Relaxed point defects in Ca4Ag3Zn (Pmm2)

Each is one defect in a periodic cell, named by the atoms that it adds and removes. Nearby atoms may have rearranged, and its site needn't be the most stable one. Unless it was free, the lattice is the bulk crystal's, which may come from another functional.

One Zn vacancy (Ag18Ca24Zn5), relaxed in r2SCAN:
47
Lattice="4.1047 -9.1239 0 0 4.562 -11.3856 8.2094 4.562 11.3856" pbc="T T T"
Ca 0.012 4.566 -11.365
Ag 2.069 -0.006 -9.018
Ag 2.046 4.479 -8.945
Ca 4.164 -2.281 -8.16
Ca 6.156 -4.56 -5.686
Ca 2.059 -0.007 -5.704
Ca 6.163 -0.009 -5.682
Ag 4.087 -6.844 -4.92
Ag 4.113 -2.279 -4.907
Ag 8.211 -2.287 -4.905
Ag 4.121 2.281 -4.919
Ag 4.107 -4.563 -3.21
Ag 4.093 0.004 -3.211
Ag 8.213 -0.001 -3.221
Ag 4.1 4.554 -3.21
Ca 2.049 2.284 -2.534
Ca 2.056 -2.277 -2.43
Ca 6.157 -2.284 -2.426
Ca 6.156 2.28 -2.431
Ca 6.155 6.841 -2.427
Ca 4.121 -4.57 0.024
Ca 8.197 -4.568 0.018
Ca 4.087 0.008 0.02
Ca 8.209 0.006 0.01
Ca 8.205 4.561 0.006
Zn 2.055 -2.28 0.846
Zn 6.158 -2.283 0.847
Zn 10.259 -2.281 0.861
Zn 6.162 2.28 0.856
Zn 10.255 2.284 0.871
Ag 6.169 -4.483 2.437
Ag 6.135 0.004 2.369
Ag 10.288 0.009 2.375
Ag 6.132 4.551 2.374
Ca 4.05 2.277 3.223
Ca 4.106 -2.283 3.255
Ca 8.22 -2.265 3.255
Ca 8.209 2.279 3.25
Ca 8.199 6.83 3.251
Ca 6.151 0.007 5.687
Ca 10.271 0.015 5.692
Ca 6.149 4.55 5.694
Ag 8.214 -2.275 6.476
Ag 8.207 2.285 6.485
Ag 8.207 0.002 8.161
Ag 8.217 4.566 8.172
Ca 10.263 -2.276 8.955
